Relaxed crystal structures

Sc4Zr4C7 (I4/mmm), relaxed in r2SCAN:
{"group": "I4/mmm", "cell": {"a": 6.638, "c": 9.413}, "sites": [["Sc", "8h", 0.2579, 0.2579, 0], ["Zr", "4e", 0, 0, 0.2645], ["Zr", "4d", 0, 0.5, 0.25], ["C", "2b", 0, 0, 0.5], ["C", "4c", 0, 0.5, 0], ["C", "8f", 0.25, 0.25, 0.25]]}

Sc4Zr5C8 (P-1), relaxed in r2SCAN:
{"group": "P-1", "cell": {"a": 5.811, "b": 5.773, "c": 8.828, "alpha": 109.1, "beta": 90.08, "gamma": 119.76}, "sites": [["Sc", "2i", 0.4229, 0.1223, 0.1749], ["Sc", "2i", 0.3051, 0.2419, 0.8247], ["Zr", "2i", 0.0576, 0.4828, 0.1773], ["Zr", "2i", 0.1643, 0.3272, 0.489], ["Zr", "1f", 0.5, 0, 0.5], ["C", "2i", 0.8875, 0.1101, 0.6675], ["C", "2i", 0.7859, 0.2241, 0.3314], ["C", "2i", 0.6747, 0.3387, 0.0012], ["C", "2i", 0.5661, 0.4462, 0.6662]]}

Sc3Zr6C8 (R3), relaxed in r2SCAN:
{"group": "R3", "cell": {"a": 5.791, "c": 24.458}, "sites": [["Sc", "9b", 0.3537, 0.0011, 0.058], ["Zr", "9b", 0.6431, -0.0004, 0.9423], ["Zr", "3a", 0, 0, 0.1623], ["Zr", "3a", 0, 0, 0.8339], ["Zr", "3a", 0, 0, 0.4975], ["C", "9b", 0.669, -0.0013, 0.1115], ["C", "9b", 0.3322, 0.0012, 0.8901], ["C", "3a", 0, 0, 0.3307], ["C", "3a", 0, 0, 0.6645]]}

Sc3Zr7C9 (P1), relaxed in r2SCAN:
{"group": "P1", "cell": {"a": 5.774, "b": 6.667, "c": 7.456, "alpha": 102.89, "beta": 74.91, "gamma": 106.95}, "sites": [["Sc", "1a", 0.1055, 0.1055, 0.3165], ["Sc", "1a", 0.9036, 0.8975, 0.6843], ["Sc", "1a", 0.6853, 0.2063, 0.106], ["Zr", "1a", 0.3255, 0.7949, 0.8959], ["Zr", "1a", 0.3166, 0.3113, 0.8947], ["Zr", "1a", 0.6898, 0.687, 0.11], ["Zr", "1a", 0.0986, 0.5978, 0.2991], ["Zr", "1a", 0.9103, 0.4031, 0.703], ["Zr", "1a", 0.5048, 0.4987, 0.4989], ["Zr", "1a", 0.5046, 0.0014, 0.5005], ["C", "1a", 0.599, 0.1003, 0.8037], ["C", "1a", 0.4079, 0.8994, 0.1969], ["C", "1a", 0.2048, 0.2028, 0.6066], ["C", "1a", 0.8015, 0.7984, 0.3952], ["C", "1a", 0.8042, 0.3005, 0.4003], ["C", "1a", 0.2026, 0.7025, 0.605], ["C", "1a", 0.4039, 0.4055, 0.1994], ["C", "1a", 0.5991, 0.6003, 0.8048], ["C", "1a", 0.0072, 0.5029, -0.0005]]}

Sc3Zr6C8 (R-3), relaxed in r2SCAN:
{"group": "R-3", "cell": {"a": 5.801, "c": 24.482}, "sites": [["Zr", "18f", 0.3549, 0.0005, 0.0595], ["Sc", "6c", 0, 0, 0.1643], ["Sc", "3b", 0, 0, 0.5], ["C", "18f", 0.6673, -0.0009, 0.1084], ["C", "6c", 0, 0, 0.3331]]}

Sc3Zr6C8 (P1), relaxed in r2SCAN:
{"group": "P1", "cell": {"a": 5.797, "b": 5.772, "c": 8.814, "alpha": 108.98, "beta": 90.12, "gamma": 119.99}, "sites": [["Sc", "1a", 0.412, 0.118, 0.174], ["Sc", "1a", 0.5898, 0.8831, 0.8292], ["Sc", "1a", 0.2987, 0.2377, 0.8284], ["Zr", "1a", 0.6999, 0.7632, 0.1756], ["Zr", "1a", 0.0549, 0.4738, 0.1768], ["Zr", "1a", 0.9456, 0.528, 0.8267], ["Zr", "1a", 0.167, 0.3311, 0.4957], ["Zr", "1a", 0.837, 0.6737, 0.5116], ["Zr", "1a", 0.5002, 0.0037, 0.5045], ["C", "1a", 0.8912, 0.1156, 0.6704], ["C", "1a", 0.1101, 0.8899, 0.3341], ["C", "1a", 0.7854, 0.2219, 0.3328], ["C", "1a", 0.2194, 0.7781, 0.6699], ["C", "1a", 0.678, 0.3471, 0.0052], ["C", "1a", 0.3327, 0.6663, 0.0035], ["C", "1a", 0.5661, 0.4478, 0.6671], ["C", "1a", 0.4432, 0.56, 0.333]]}

Sc3Zr6C8 (P1), relaxed in LDA:
{"group": "P1", "cell": {"a": 5.703, "b": 5.673, "c": 8.674, "alpha": 109.01, "beta": 90.08, "gamma": 119.99}, "sites": [["Sc", "1a", 0.412, 0.118, 0.174], ["Sc", "1a", 0.5914, 0.8832, 0.8286], ["Sc", "1a", 0.2978, 0.2364, 0.8281], ["Zr", "1a", 0.7031, 0.7651, 0.1748], ["Zr", "1a", 0.0561, 0.4713, 0.1757], ["Zr", "1a", 0.9458, 0.5311, 0.8272], ["Zr", "1a", 0.1687, 0.3328, 0.497], ["Zr", "1a", 0.8377, 0.673, 0.5097], ["Zr", "1a", 0.5016, 0.004, 0.504], ["C", "1a", 0.892, 0.1166, 0.6713], ["C", "1a", 0.1108, 0.889, 0.3333], ["C", "1a", 0.7845, 0.2225, 0.3333], ["C", "1a", 0.2204, 0.7791, 0.6704], ["C", "1a", 0.6763, 0.3445, 0.0047], ["C", "1a", 0.3333, 0.6668, 0.0035], ["C", "1a", 0.5654, 0.4491, 0.6684], ["C", "1a", 0.4446, 0.5594, 0.3324]]}

Sc3Zr6C8 (P-3m1), relaxed in r2SCAN:
{"group": "P-3m1", "cell": {"a": 3.334, "c": 24.609}, "sites": [["Sc", "1a", 0, 0, 0], ["C", "2d", "1/3", "2/3", 0.0564], ["Zr", "2d", "1/3", "2/3", 0.8914], ["C", "2c", 0, 0, 0.1658], ["Zr", "2d", "1/3", "2/3", 0.2194], ["C", "2d", "1/3", "2/3", 0.7236], ["Zr", "2c", 0, 0, 0.3293], ["C", "2d", "1/3", "2/3", 0.3883], ["Sc", "2d", "1/3", "2/3", 0.5656]]}

Sc3Zr6C8 (P3m1), relaxed in r2SCAN:
{"group": "P3m1", "cell": {"a": 3.339, "c": 24.516}, "sites": [["Sc", "1b", "1/3", "2/3", 0.566], ["C", "1c", "2/3", "1/3", 0.6119], ["Zr", "1a", 0, 0, 0.6713], ["C", "1b", "1/3", "2/3", 0.7243], ["Zr", "1c", "2/3", "1/3", 0.7812], ["C", "1a", 0, 0, 0.8357], ["Zr", "1b", "1/3", "2/3", 0.8914], ["C", "1c", "2/3", "1/3", 0.9467], ["Zr", "1a", 0, 0, 0.0019], ["C", "1b", "1/3", "2/3", 0.0575], ["Zr", "1c", "2/3", "1/3", 0.1128], ["C", "1a", 0, 0, 0.168], ["Zr", "1b", "1/3", "2/3", 0.2247], ["C", "1c", "2/3", "1/3", 0.2779], ["Sc", "1a", 0, 0, 0.3337], ["C", "1b", "1/3", "2/3", 0.3937], ["Sc", "1c", "2/3", "1/3", 0.4352]]}

Sc4Zr5C8 (P-3m1), relaxed in r2SCAN:
{"group": "P-3m1", "cell": {"a": 3.339, "c": 24.803}, "sites": [["Zr", "1a", 0, 0, 0], ["C", "2d", "1/3", "2/3", 0.0548], ["Zr", "2d", "1/3", "2/3", 0.8901], ["C", "2c", 0, 0, 0.1642], ["Zr", "2d", "1/3", "2/3", 0.2204], ["C", "2d", "1/3", "2/3", 0.7267], ["Sc", "2c", 0, 0, 0.3278], ["C", "2d", "1/3", "2/3", 0.3884], ["Sc", "2d", "1/3", "2/3", 0.5718]]}
